Relaxed structures: MgS0.75Se0.125Te0.125/Cd0.0625Mg0.9375S on GaAs(110)

Each layer is strained to the substrate's lattice, and an alloy is one quasirandom cell.

A superlattice of the two layers (Cd2Mg62S56Se4Te4), relaxed in r2SCAN:
128
Lattice="7.9917 0 0 0 11.302 0 0 0 32.7654" pbc="T T T"
S 5.991 4.219 1.015
S 2.001 9.874 1.003
S 5.998 9.876 1.041
Mg 0.011 11.268 1.043
Mg 3.993 11.266 0.978
S 2.006 4.216 1.077
Mg 0.005 5.628 1.082
Mg 3.996 5.647 1.09
Mg 6.003 2.67 2.901
S 3.973 1.318 2.998
S 0.02 7.125 3.029
S 3.982 7.151 3.039
Mg 1.982 8.545 3.042
S 0.029 1.316 3.077
Mg 1.995 2.776 3.056
Mg 6.017 8.509 3.074
Mg 4.001 11.155 4.956
Te 6.029 4.238 5.117
Se 1.962 4.266 5.142
Mg 3.899 5.872 5.109
S 1.947 9.841 5.126
S 6.049 9.839 5.136
Mg 7.991 0.042 5.179
Mg 0.095 5.967 5.171
S 0.03 1.331 7.304
Te 3.972 1.3 7.258
Mg 1.846 2.963 7.33
S 0.017 7.145 7.316
Se 3.985 7.129 7.315
Mg 1.949 8.626 7.277
Mg 6.049 8.599 7.274
Mg 6.153 2.862 7.443
S 1.962 4.272 9.392
S 6.028 4.282 9.405
Mg 0.007 5.746 9.37
Mg 3.989 5.654 9.415
S 1.95 9.842 9.392
S 6.046 9.845 9.393
Mg 0.015 11.294 9.36
Mg 3.99 11.123 9.511
Mg 5.998 2.698 11.275
S 0.02 1.338 11.39
S 3.968 1.336 11.407
Mg 1.982 2.797 11.365
S 0.013 7.109 11.401
S 3.981 7.151 11.377
Mg 1.965 8.52 11.421
Mg 6.025 8.493 11.43
Mg 3.898 5.871 13.447
Mg 3.994 11.174 13.365
Mg 7.986 0.044 13.487
Te 6.019 4.231 13.516
Se 1.967 4.264 13.47
Mg 0.091 5.951 13.538
S 1.945 9.848 13.488
S 6.04 9.846 13.481
S 0.026 1.373 15.576
Mg 1.954 8.64 15.646
Mg 6.037 8.601 15.618
Te 3.963 1.283 15.687
Mg 1.856 2.974 15.668
Se 3.978 7.125 15.651
S 0.016 7.163 15.668
Mg 6.135 2.859 15.851
Cd 0.008 0.02 17.732
S 1.95 4.28 17.733
Mg 3.986 5.645 17.745
Mg -0.001 5.759 17.711
S 6.029 4.291 17.808
S 2.01 9.775 17.808
S 5.984 9.777 17.771
Mg 3.994 11.144 17.975
Mg 1.999 2.854 19.744
S 3.993 1.421 19.833
S 7.989 1.464 19.814
Mg 5.986 2.852 19.794
S 3.995 7.023 19.778
S 7.988 7.028 19.799
Mg 1.989 8.416 19.817
Mg 5.999 8.425 19.796
S 2.004 4.227 21.774
S 5.984 4.234 21.804
Mg 0 5.622 21.795
Mg 3.993 5.638 21.788
S 2 9.873 21.789
S 5.988 9.873 21.778
Mg 3.993 11.298 21.823
Mg 7.991 11.285 21.764
S 0 1.444 23.723
S 3.994 1.402 23.818
Mg 2.008 2.83 23.784
Mg 5.982 2.825 23.797
S 0 7.043 23.791
S 3.994 7.034 23.789
Mg 2.001 8.448 23.782
Mg 5.989 8.449 23.777
S 1.997 4.223 25.8
S 5.994 4.226 25.801
Mg 0 5.64 25.801
Mg 3.995 5.639 25.803
S 2.06 9.814 25.802
S 5.932 9.812 25.802
Cd 0 11.293 25.806
Mg 3.995 11.291 25.809
S 3.995 1.399 27.804
Mg 2.01 2.831 27.816
Mg 5.983 2.826 27.805
S 0.001 7.04 27.811
S 3.995 7.026 27.821
Mg 2.003 8.442 27.817
Mg 5.989 8.443 27.822
S 0.001 1.447 27.887
S 2.001 4.228 29.825
S 5.993 4.234 29.799
Mg 0.002 5.635 29.816
Mg 3.996 5.636 29.83
S 1.998 9.864 29.808
S 5.996 9.864 29.817
Mg 0.002 11.281 29.839
Mg 3.996 11.28 29.796
S 0.001 1.404 31.833
S 3.999 1.406 31.781
Mg 2 2.819 31.825
Mg 5.996 2.817 31.781
S 0 7.028 31.828
S 4 7.037 31.834
Mg 1.997 8.436 31.799
Mg 5.998 8.448 31.819
